Relaxed structures from a DFT study of these cases:
- an O vacancy near the interface of amorphous Al2O3 on amorphous In3GaZn2O8
- an O vacancy with 2 N in place of 2 O beside it near the interface of amorphous Al2O3 on amorphous In3GaZn2O8

They can include metastable forms and reference structures, such as a clean host or a free molecule. Learned potentials proposed many of the starting structures, and made any amorphous part.

A periodic cell (Al52Ga10In30N2O155Zn20, charge +3, net moment 1 μB), relaxed in r2SCAN:
269
Lattice="11 0 0 0 11 0 0 0 26.1985" pbc="T T T"
O 0.335 10.066 0.209
O 7.542 9.471 0.252
In 8.232 3.513 0.388
In 2.561 3.742 0.633
O 5.547 7.154 0.623
Zn 6.916 0.224 0.796
Zn 3.601 0.328 0.76
O 9.233 5.156 1.032
Ga 5.732 5.267 1.039
In 3.473 7.445 1.095
In 9.403 9.119 1.071
O 5.989 3.187 1.153
O 1.324 7.729 1.168
O 3.857 5.21 1.415
In 0.092 6.034 1.414
Zn 0.073 2.419 1.616
O 9.203 2.263 1.723
O 3.277 9.666 1.726
O 3.309 2.033 1.903
Zn 1.343 9.709 1.944
O 1.05 3.969 2.284
O 5.85 0.098 2.438
O 9.425 7.495 2.403
O 0.868 0.785 2.556
O 8.86 10.551 2.558
Zn 8.451 5.731 2.715
In 5.338 2.118 2.788
O 6.518 5.613 2.765
O 3.963 7.254 3.164
Ga 2.349 1.53 3.442
Zn 4.121 5.174 3.399
Ga 10.336 0.1 3.499
Zn 8.888 2.731 3.543
In 4.302 9.461 3.536
O 0.554 6.51 3.621
O 0.229 9.432 3.611
O 7.177 1.968 3.926
O 9.437 4.507 4.023
Ga 10.177 7.737 4.105
In 7.268 10.689 4.117
O 4.704 3.515 4.228
Zn 2.313 7.115 4.239
O 3.556 0.367 4.258
In 0.64 4.439 4.319
O 6.139 8.927 4.266
In 6.387 6.875 4.547
O 10.076 1.502 4.627
O 2.643 5.287 4.809
O 1.785 2.56 4.87
O 8.518 7.112 5.004
O 2.946 8.707 5.189
Zn 1.18 9.464 5.324
O 8.84 10.146 5.544
In 6.348 2.855 5.625
O 6.842 4.969 5.708
O 10.827 8.101 5.895
Zn 4.328 0.493 6.006
O 6.372 0.51 5.976
In 3.201 3.843 6.091
In 8.951 5.015 6.052
O 0.093 4.803 6.341
O 5.139 6.886 6.263
In 9.137 1.012 6.447
Zn 1.173 1.569 6.449
O 4.542 2.351 6.624
O 8.192 2.943 6.752
In 8.842 8.4 6.808
O 1.224 10.646 6.793
Zn 0.376 6.559 7.042
In 3.857 8.241 7.067
Zn 5.842 5.452 7.314
O 10.681 1.752 7.587
O 4.292 10.302 7.582
O 2.108 2.839 7.664
O 9.345 6.449 7.651
O 1.75 7.782 7.843
O 7.13 8.763 7.952
In 6.413 10.773 7.982
O 4.161 4.691 8.076
Ga 0.874 9.481 8.151
O 8.341 0.557 8.365
In 3.992 2.538 8.677
In 7.777 2.763 8.834
O 10.132 9.202 8.795
O 5.939 1.69 8.927
O 6.82 4.825 8.921
In 0.401 3.05 9.006
Zn 8.646 5.605 9.244
O 4.322 8.01 9.172
O 9.492 3.854 9.614
In 3.851 10.113 9.749
Zn 2.252 7.522 9.77
In 6.501 8.105 9.814
O 1.734 9.721 9.778
O 3.21 1.118 10.019
In 4.801 5.209 10.043
In 9.292 0.05 10.121
O 5.975 10.133 10.225
Ga 10.135 8.06 10.328
O 1.832 3.689 10.366
O 8.469 7.218 10.39
O 10.791 1.443 10.459
O 0.513 6.905 10.572
Zn 1.426 0.455 10.677
O 4.657 3.248 10.704
O 7.978 1.663 10.855
Zn 6.016 1.785 10.942
O 3.183 6.321 11.009
O 5.973 6.523 11.171
Ga 3.015 2.675 11.519
O 9.848 9.514 11.531
In 9.421 2.907 11.715
In 1.462 5.29 11.738
O 3.614 9.471 11.892
Zn 7.837 6.405 12.124
Zn 5.47 10.301 12.236
O 2.06 1.283 12.341
In 4.425 7.462 12.318
O 10.825 4.209 12.475
N 8.043 4.497 12.526
O 5.312 1.152 12.64
O 3.043 4.087 12.731
O 6.133 8.621 12.761
Ga 9.904 8.923 13.31
O 9.993 1.524 13.378
O 8.614 7.585 13.518
In 2.438 9.49 13.618
Ga 0.825 1.43 13.659
O 0.617 8.317 13.671
O 3.321 7.537 14.013
Al 0.041 4.276 14.207
O 1.216 5.569 14.208
Ga 6.036 1.383 14.275
Al 7.915 4.291 14.363
Zn 3.159 4.577 14.466
N 7.53 2.491 14.612
In 7.077 8.644 14.577
O 1.26 10.918 14.59
O 0.989 2.902 14.75
O 9.359 9.913 14.833
O 6.428 10.631 14.876
O 9.529 4.707 15.019
Al 0.843 7.105 14.958
In 9.145 1.084 15.292
O 7.204 5.613 15.33
O 3.084 9.422 15.689
O 4 5.763 15.836
O 10.29 7.294 15.82
Al 3.633 7.67 15.862
O 5.608 7.68 15.913
O 5.255 1.582 16.017
Al 8.866 6.23 16.024
O 2.954 3.581 16.314
O 1.931 6.973 16.315
Al 9.798 8.959 16.31
Al 1.837 10.534 16.287
Al 5.704 5.846 16.368
Al 6.192 0.132 16.598
Al 1.208 2.671 16.563
O 8.125 8.192 16.571
O 10.378 2.147 16.686
Al 2.284 5.259 16.784
O 7.941 0.342 16.924
O 2.053 1.164 16.876
O 0.283 9.754 16.945
Al 4.488 2.892 16.978
O 0.613 4.377 17.035
O 5.707 4.179 17.161
Al 9.792 3.679 17.42
O 5.501 9.775 17.424
O 8.854 5.231 17.499
Al 6.521 8.208 17.495
O 8.041 2.932 17.802
O 3.864 7.74 17.878
O 6.56 6.385 17.957
Al 7.236 4.497 18.088
O 2.591 10.265 18.199
Al 7.949 1.305 18.415
Al 4.073 9.391 18.374
O 4.15 2.085 18.477
O 2.528 5.325 18.509
Al 2.51 1.147 18.732
Al 0.826 9.65 18.686
O 1.4 2.618 18.776
O 6.411 0.661 19.047
Al 2.698 6.994 18.985
O 10.181 3.542 19.205
Al 1.095 4.403 19.169
O 1.316 8.035 19.189
O 6.833 8.54 19.232
O 10.133 9.131 19.269
O 9.325 0.949 19.439
O 0.795 0.253 19.548
O 0.018 5.791 19.476
Al 10.877 1.898 19.565
Al 7.19 6.813 19.717
O 7.481 4.784 19.852
Al 10.641 7.479 19.925
Al 5.045 1.587 19.965
Al 9.406 5.076 19.998
O 8.903 6.846 20.062
O 4.513 9.374 20.146
Al 6.352 9.978 20.296
Al 9.461 10.383 20.277
O 3.33 0.906 20.407
O 3.406 6.811 20.58
O 1.813 4.331 20.928
O 5.901 6.413 20.882
O 5.906 2.862 20.957
O 7.942 10.244 21.055
O 5.572 0.394 21.338
O 0.433 1.934 21.285
Al 6.1 4.66 21.332
Al 4.801 7.782 21.331
Al 0.94 0.218 21.482
O 2.058 9.845 21.541
Al 3.774 10.507 21.482
O 0.129 7.453 21.644
O 9.816 4.653 21.66
Al 2.924 5.518 21.665
O 10.398 10.421 21.742
O 6.152 8.814 21.954
Al 1.356 3.112 22.125
O 4.339 4.587 22.21
Al 6.491 1.697 22.296
Al 1.686 8.192 22.408
Al 0.081 5.767 22.563
O 3.6 8.305 22.603
O 8.153 2.293 22.689
Al 7.539 9.592 22.653
O 7.157 4.861 22.829
O 1.855 6.333 22.812
O 2.75 2.424 23.014
Al 8.782 4.081 22.985
O 3.977 10.937 23.281
O 1.001 0.438 23.43
O 0.627 4.072 23.358
Al 10.421 10.005 23.439
Al 4.128 3.409 23.52
O 8.952 8.905 23.472
O 7.008 0.094 23.56
O 5.571 2.393 23.684
O 9.797 5.894 23.802
Al 2.639 0.867 23.882
O 0.719 8.824 23.87
O 4.968 6.437 24.067
Al 6.518 5.765 24.234
Al 4.109 7.907 24.226
Al 8.514 1.49 24.26
Al 5.393 10.798 24.349
Al 9.209 7.387 24.433
O 9.813 0.321 24.574
O 9.315 3.356 24.609
O 7.515 7.115 24.85
O 5.351 9.097 24.824
Al 0.039 3.857 24.981
O 3.992 3.387 25.302
Al 0.513 0.607 25.361
O 2.778 8.033 25.352
O 2.331 0.611 25.556
Al 5.663 2.579 25.59
O 6.564 4.603 25.574
Al 0.989 8.405 25.629
O 7.44 1.774 25.661
O 5.169 0.758 25.832
O 10.235 7.764 25.814
Al 6.515 8.21 25.834
O 0.444 2.333 25.864
O 0.996 4.956 25.984

A periodic cell (Al52Ga10In30N2O155Zn20, charge +4), relaxed in r2SCAN:
269
Lattice="11 0 0 0 11 0 0 0 26.1985" pbc="T T T"
O 0.328 10.054 0.221
O 7.539 9.471 0.265
In 8.22 3.526 0.394
O 5.429 7.115 0.394
In 2.54 3.705 0.617
Zn 3.624 0.304 0.733
Zn 6.942 0.251 0.778
O 9.176 5.198 0.988
Ga 5.693 5.267 0.988
O 6.015 3.227 1.119
In 3.427 7.419 1.117
In 9.404 9.114 1.077
O 1.301 7.72 1.183
O 3.829 5.186 1.403
In 0.061 6.015 1.413
Zn 0.048 2.403 1.624
O 9.184 2.229 1.674
O 3.272 9.647 1.713
O 3.302 2.01 1.878
Zn 1.339 9.719 1.957
O 1.034 3.948 2.286
O 5.842 0.111 2.4
O 9.431 7.483 2.388
O 0.859 0.768 2.559
O 8.847 10.532 2.557
In 5.338 2.126 2.741
O 6.485 5.683 2.689
Zn 8.42 5.738 2.698
O 3.974 7.226 3.164
Ga 2.339 1.53 3.434
Zn 4.087 5.14 3.388
Ga 10.311 0.094 3.508
Zn 8.876 2.733 3.488
In 4.285 9.461 3.527
O 0.544 6.478 3.625
O 0.212 9.422 3.609
O 7.164 1.974 3.897
O 9.416 4.51 4.005
Ga 10.179 7.721 4.081
In 7.256 10.7 4.09
O 4.677 3.484 4.201
Zn 2.301 7.084 4.225
O 6.129 8.937 4.232
O 3.532 0.352 4.252
In 0.614 4.403 4.329
In 6.336 6.881 4.524
O 10.056 1.53 4.597
O 2.624 5.265 4.825
O 1.772 2.542 4.878
O 8.493 7.101 4.966
O 2.915 8.687 5.155
Zn 1.153 9.466 5.316
O 8.85 10.183 5.512
In 6.328 2.855 5.59
O 6.798 4.968 5.66
O 10.805 8.083 5.886
Zn 4.31 0.494 5.988
O 6.354 0.522 5.956
In 8.904 5.018 6.027
In 3.174 3.812 6.105
O 5.154 6.923 6.285
In 9.123 1.058 6.426
O 0.046 4.759 6.373
Zn 1.188 1.506 6.463
O 4.551 2.342 6.636
In 8.817 8.4 6.715
O 8.144 2.97 6.768
O 1.298 10.589 6.822
Zn 0.325 6.533 7.03
In 3.795 8.233 7.02
Zn 5.816 5.425 7.288
O 10.662 1.699 7.594
O 9.29 6.452 7.65
O 4.284 10.294 7.58
O 2.127 2.815 7.691
O 7.112 8.812 7.81
O 1.693 7.735 7.853
In 6.383 10.817 7.965
O 4.149 4.668 8.085
Ga 0.862 9.453 8.157
O 8.295 0.584 8.353
In 4.007 2.514 8.684
In 7.762 2.766 8.847
O 10.118 9.219 8.836
In 0.375 3.085 8.883
O 5.937 1.7 9.049
O 6.791 4.856 8.961
O 4.25 7.946 9.12
Zn 8.625 5.604 9.261
In 6.396 7.994 9.523
O 9.47 3.839 9.675
In 3.828 10.098 9.717
Zn 2.193 7.456 9.76
O 1.731 9.655 9.796
O 3.176 1.106 10.017
In 4.747 5.218 10.021
In 9.264 10.978 10.047
O 5.962 9.993 10.155
O 8.396 7.282 10.348
Ga 10.101 8.057 10.341
O 10.787 1.339 10.437
O 1.614 3.655 10.466
O 0.442 6.875 10.618
Zn 1.431 0.399 10.668
O 4.574 3.282 10.756
O 8.021 1.639 10.924
O 3.107 6.275 11.027
Zn 6.065 1.984 11.095
O 5.916 6.587 11.136
Ga 2.925 2.688 11.5
O 9.814 9.489 11.577
In 9.652 2.682 11.651
In 1.324 5.286 11.811
O 3.621 9.458 11.899
Zn 7.545 7.267 12.108
Zn 5.531 10.246 12.086
O 2.047 1.248 12.339
In 4.364 7.466 12.272
O 5.279 1.044 12.616
O 10.556 4.232 12.596
O 2.878 4.058 12.781
O 6.165 8.6 12.847
N 7.254 3.559 13.116
Ga 9.948 8.946 13.359
O 10.055 1.511 13.531
O 8.599 7.68 13.629
Ga 0.937 1.407 13.738
In 2.458 9.459 13.655
O 0.621 8.299 13.757
O 3.361 7.528 14.015
N 7.011 2.894 14.173
O 1.071 5.558 14.209
Ga 5.844 1.297 14.306
Al 0.032 4.15 14.29
Zn 3.145 4.565 14.501
Al 7.996 4.359 14.68
In 7.083 8.806 14.7
O 1.286 10.888 14.664
O 1.098 2.865 14.82
O 9.428 9.884 14.918
Al 0.758 7.065 15.035
O 6.493 10.745 15.047
O 9.585 4.162 15.294
In 9.541 0.942 15.48
O 7.353 5.765 15.461
O 3.169 9.435 15.695
O 4.052 5.808 15.844
Al 3.657 7.687 15.861
O 5.254 1.661 16.046
O 10.232 7.301 15.954
O 5.654 7.739 15.962
O 1.955 6.994 16.296
O 3.022 3.652 16.356
Al 5.731 5.902 16.419
Al 9.868 9.011 16.436
Al 1.952 10.541 16.36
Al 8.682 6.585 16.482
Al 1.357 2.693 16.676
Al 6.272 0.339 16.849
Al 2.343 5.321 16.848
O 8.142 8.333 16.754
O 8.129 0.4 16.908
O 2.215 1.18 16.892
O 10.578 2.086 16.877
Al 4.529 2.946 17.049
O 0.702 4.429 17.012
O 0.359 9.794 16.99
O 5.772 4.231 17.171
Al 9.911 3.784 17.262
O 5.557 9.867 17.513
O 8.187 3.037 17.551
O 8.961 5.325 17.637
Al 6.455 8.278 17.586
O 6.683 6.421 17.932
O 3.955 7.749 17.932
Al 7.322 4.496 18.082
O 2.629 10.254 18.205
Al 8.098 1.478 18.325
Al 4.121 9.42 18.437
O 6.405 1.118 18.593
O 4.103 2.215 18.557
O 2.598 5.378 18.568
Al 0.911 9.652 18.747
Al 2.563 1.172 18.789
O 1.463 2.663 18.752
O 10.217 3.567 19.128
Al 2.842 7.019 19.139
Al 1.157 4.433 19.208
O 1.415 8.034 19.256
O 6.78 8.473 19.307
O 10.198 9.137 19.258
O 0.827 0.302 19.511
O 9.311 0.976 19.47
Al 10.892 1.928 19.484
O 0.083 5.811 19.485
O 7.526 4.736 19.831
Al 7.227 6.778 19.754
Al 5.124 1.588 19.908
Al 9.465 5.075 19.938
O 8.941 6.846 20.029
Al 10.689 7.48 19.954
O 4.506 9.395 20.172
Al 9.434 10.368 20.257
O 3.418 0.825 20.414
Al 6.287 9.712 20.517
O 3.514 6.763 20.747
O 5.99 6.34 20.933
O 5.93 2.859 20.955
O 1.834 4.316 20.953
O 7.967 10.008 21.035
O 5.865 0.407 21.109
O 0.411 1.966 21.229
Al 6.162 4.596 21.334
Al 0.875 0.254 21.462
O 1.908 9.814 21.464
Al 3.631 10.317 21.468
O 9.845 4.668 21.623
O 0.097 7.461 21.677
O 10.332 10.479 21.743
Al 2.917 5.462 21.753
Al 4.904 7.469 21.823
Al 1.32 3.102 22.128
O 6.152 8.761 22.091
Al 6.585 1.669 22.235
O 4.36 4.552 22.278
Al 1.634 8.182 22.421
Al 0.073 5.784 22.556
O 3.528 8.481 22.625
O 8.207 2.325 22.681
Al 7.6 9.568 22.706
O 7.18 4.851 22.831
O 1.853 6.339 22.851
O 2.715 2.395 22.989
Al 8.837 4.141 22.997
O 4.027 10.982 23.161
O 0.996 0.434 23.374
O 0.611 4.074 23.36
Al 10.441 10.033 23.439
O 7.048 0.094 23.51
Al 4.135 3.298 23.486
O 8.997 8.907 23.528
O 5.577 2.283 23.64
O 5.056 6.731 23.586
Al 2.641 0.822 23.819
O 9.742 5.872 23.774
O 0.728 8.849 23.89
Al 6.473 5.822 24.148
Al 8.581 1.558 24.262
Al 4.074 8.072 24.252
Al 5.419 10.909 24.291
Al 9.196 7.367 24.451
O 9.847 0.352 24.587
O 9.348 3.352 24.629
O 7.471 7.149 24.811
O 5.332 9.206 24.842
Al 0.069 3.834 24.995
O 3.983 3.353 25.262
Al 0.543 0.587 25.379
O 2.759 7.998 25.364
O 2.36 0.503 25.489
O 6.428 4.641 25.468
O 7.443 1.806 25.621
Al 5.675 2.602 25.557
Al 0.97 8.396 25.643
O 5.18 0.793 25.821
O 10.232 7.735 25.819
Al 6.494 8.261 25.812
O 0.54 2.321 25.87
O 0.99 4.957 25.987

A periodic cell (Al52Ga10In30N2O155Zn20, charge +4), relaxed in r2SCAN:
269
Lattice="11 0 0 0 11 0 0 0 26.1985" pbc="T T T"
O 0.327 10.058 0.209
O 7.539 9.476 0.251
In 8.218 3.53 0.381
O 5.427 7.116 0.382
In 2.537 3.704 0.602
Zn 3.628 0.302 0.724
Zn 6.944 0.255 0.768
O 9.171 5.205 0.97
Ga 5.688 5.267 0.976
O 6.013 3.228 1.105
In 3.424 7.418 1.106
In 9.402 9.12 1.065
O 1.299 7.725 1.173
O 3.824 5.186 1.388
In 0.054 6.023 1.394
Zn 0.041 2.407 1.607
O 9.178 2.231 1.663
O 3.268 9.645 1.7
O 3.294 2.01 1.866
Zn 1.336 9.723 1.947
O 1.03 3.948 2.27
O 5.831 0.111 2.383
O 9.415 7.49 2.376
O 0.848 0.773 2.542
O 8.835 10.538 2.542
In 5.332 2.127 2.724
O 6.477 5.681 2.675
Zn 8.412 5.742 2.681
O 3.963 7.221 3.154
Ga 2.326 1.536 3.423
Zn 4.071 5.133 3.376
Ga 10.303 0.1 3.487
Zn 8.861 2.728 3.479
In 4.269 9.455 3.521
O 0.528 6.481 3.605
O 0.199 9.426 3.595
O 7.154 1.969 3.888
O 9.398 4.507 3.982
Ga 10.164 7.722 4.069
In 7.239 10.694 4.074
O 3.498 0.339 4.238
O 4.662 3.477 4.182
Zn 2.284 7.082 4.207
O 6.115 8.928 4.216
In 0.597 4.405 4.304
In 6.321 6.872 4.511
O 10.048 1.523 4.592
O 2.609 5.263 4.809
O 1.748 2.541 4.869
O 8.479 7.093 4.954
O 2.895 8.681 5.143
Zn 1.138 9.47 5.303
O 8.818 10.173 5.505
In 6.298 2.842 5.578
O 6.782 4.956 5.648
O 6.307 0.513 5.923
O 10.788 8.083 5.872
Zn 4.266 0.488 5.976
In 8.887 5.009 6.007
In 3.133 3.816 6.104
O 0.026 4.766 6.334
O 5.129 6.904 6.266
In 9.111 1.046 6.413
Zn 1.146 1.518 6.459
O 4.506 2.339 6.613
O 8.125 2.953 6.748
In 8.8 8.388 6.705
O 1.271 10.594 6.81
Zn 0.307 6.527 7.013
In 3.776 8.216 7.005
Zn 5.796 5.411 7.275
O 10.631 1.678 7.62
O 9.275 6.439 7.64
O 4.257 10.276 7.561
O 2.081 2.818 7.689
O 1.677 7.729 7.841
O 7.084 8.782 7.795
In 6.361 10.787 7.917
O 4.129 4.657 8.079
Ga 0.849 9.45 8.143
O 8.269 0.551 8.318
In 3.964 2.506 8.664
In 7.744 2.743 8.824
O 10.104 9.206 8.82
In 0.349 3.033 8.946
O 6.774 4.834 8.945
O 5.904 1.673 8.972
O 4.231 7.937 9.108
Zn 8.607 5.587 9.249
In 6.376 7.989 9.522
O 9.431 3.817 9.694
Zn 2.183 7.431 9.742
In 3.805 10.078 9.701
O 1.706 9.658 9.787
O 3.171 1.088 10.007
In 4.748 5.184 10.018
In 9.274 10.973 10.01
O 5.934 9.991 10.152
O 8.386 7.273 10.335
Ga 10.095 8.045 10.33
O 1.659 3.646 10.448
O 10.764 1.352 10.48
O 0.435 6.857 10.606
Zn 1.416 0.401 10.671
O 4.597 3.24 10.745
O 7.979 1.563 10.865
Zn 6.005 1.807 10.973
O 3.102 6.254 11.011
O 5.908 6.567 11.128
Ga 2.946 2.679 11.505
O 9.823 9.479 11.562
In 9.518 2.677 11.697
In 1.323 5.261 11.796
O 3.603 9.434 11.89
Zn 7.541 7.264 12.096
Zn 5.503 10.208 12.097
O 2.067 1.238 12.339
In 4.348 7.439 12.266
O 5.289 1.021 12.602
O 10.59 4.18 12.582
O 2.905 4.06 12.773
O 6.152 8.57 12.849
N 7.623 3.504 13.155
Ga 9.954 8.939 13.343
O 10.055 1.508 13.544
O 8.601 7.679 13.613
Ga 0.94 1.411 13.72
In 2.449 9.449 13.65
O 0.62 8.287 13.762
O 3.36 7.519 14.014
N 7.084 2.912 14.143
O 1.074 5.547 14.21
Ga 5.91 1.303 14.268
Al 0.04 4.135 14.279
Zn 3.142 4.559 14.499
In 7.096 8.8 14.69
O 1.279 10.89 14.658
O 1.11 2.858 14.822
Al 8.028 4.357 14.778
O 9.437 9.873 14.908
Al 0.755 7.051 15.041
O 6.506 10.74 15.03
O 9.63 4.16 15.34
In 9.597 0.919 15.495
O 7.37 5.784 15.481
O 3.172 9.436 15.684
O 4.063 5.814 15.85
Al 3.662 7.689 15.855
O 5.305 1.69 16.004
O 10.232 7.296 15.968
O 5.664 7.748 15.961
O 3.042 3.653 16.347
O 1.961 6.993 16.295
Al 1.96 10.545 16.35
Al 5.739 5.915 16.429
Al 9.877 9.011 16.43
Al 8.68 6.604 16.53
Al 1.38 2.694 16.677
Al 6.289 0.351 16.827
Al 2.37 5.325 16.849
O 8.15 8.354 16.761
O 8.146 0.405 16.893
O 2.236 1.181 16.881
O 10.604 2.081 16.898
Al 4.555 2.946 17.028
O 0.732 4.429 17.035
O 0.363 9.806 16.982
O 5.786 4.244 17.178
Al 9.939 3.789 17.266
O 8.201 3.045 17.527
O 5.563 9.885 17.503
Al 6.461 8.298 17.581
O 8.978 5.325 17.658
O 6.711 6.436 17.927
O 3.97 7.758 17.927
Al 7.335 4.495 18.089
O 2.635 10.255 18.195
Al 8.116 1.484 18.307
Al 4.131 9.431 18.431
O 4.121 2.208 18.531
O 6.422 1.134 18.572
O 2.623 5.385 18.569
Al 0.918 9.657 18.74
Al 2.579 1.173 18.779
O 1.484 2.663 18.751
O 10.228 3.567 19.125
Al 2.855 7.027 19.135
Al 1.173 4.438 19.193
O 1.425 8.04 19.247
O 6.784 8.484 19.302
O 10.207 9.14 19.25
O 0.837 0.304 19.504
O 9.32 0.978 19.459
Al 10.906 1.928 19.471
O 0.097 5.815 19.477
O 7.533 4.739 19.833
Al 7.237 6.791 19.752
Al 5.139 1.593 19.89
Al 9.477 5.081 19.927
Al 10.701 7.484 19.947
O 8.951 6.853 20.019
O 4.513 9.401 20.166
Al 9.44 10.372 20.249
O 3.434 0.829 20.399
Al 6.294 9.719 20.514
O 3.522 6.772 20.744
O 5.934 2.867 20.943
O 1.842 4.322 20.943
O 5.998 6.349 20.926
O 7.976 10.007 21.029
O 5.882 0.416 21.092
O 0.416 1.97 21.219
Al 6.167 4.603 21.326
Al 0.878 0.259 21.456
O 1.913 9.821 21.456
Al 3.634 10.323 21.459
O 9.851 4.676 21.614
Al 2.923 5.468 21.745
O 0.105 7.467 21.669
O 10.336 10.483 21.735
Al 4.909 7.476 21.818
Al 1.325 3.108 22.116
O 6.157 8.768 22.087
Al 6.59 1.677 22.223
O 4.367 4.559 22.268
Al 1.64 8.188 22.415
Al 0.08 5.788 22.548
O 3.532 8.488 22.619
O 8.212 2.331 22.669
Al 7.607 9.572 22.701
O 7.185 4.857 22.823
O 1.859 6.343 22.844
O 2.72 2.399 22.975
Al 8.841 4.146 22.985
O 4.034 10.99 23.148
O 0.617 4.078 23.349
O 1.001 0.439 23.366
Al 10.444 10.036 23.431
O 7.053 0.099 23.501
Al 4.139 3.302 23.473
O 9.002 8.91 23.522
O 5.582 2.289 23.628
O 5.059 6.736 23.578
Al 2.647 0.828 23.81
O 9.748 5.875 23.766
O 0.731 8.853 23.882
Al 6.476 5.826 24.139
Al 8.583 1.562 24.25
Al 4.076 8.075 24.246
Al 5.424 10.911 24.281
Al 9.198 7.369 24.443
O 9.85 0.357 24.576
O 9.351 3.356 24.617
O 7.473 7.152 24.803
O 5.332 9.209 24.834
Al 0.07 3.839 24.982
O 3.983 3.355 25.249
Al 0.547 0.592 25.367
O 2.759 7.999 25.355
O 2.365 0.506 25.48
Al 5.675 2.605 25.544
O 6.426 4.643 25.458
O 7.444 1.81 25.609
Al 0.972 8.4 25.634
O 5.181 0.796 25.808
O 10.234 7.737 25.811
Al 6.494 8.264 25.803
O 0.545 2.326 25.857
O 0.989 4.963 25.975
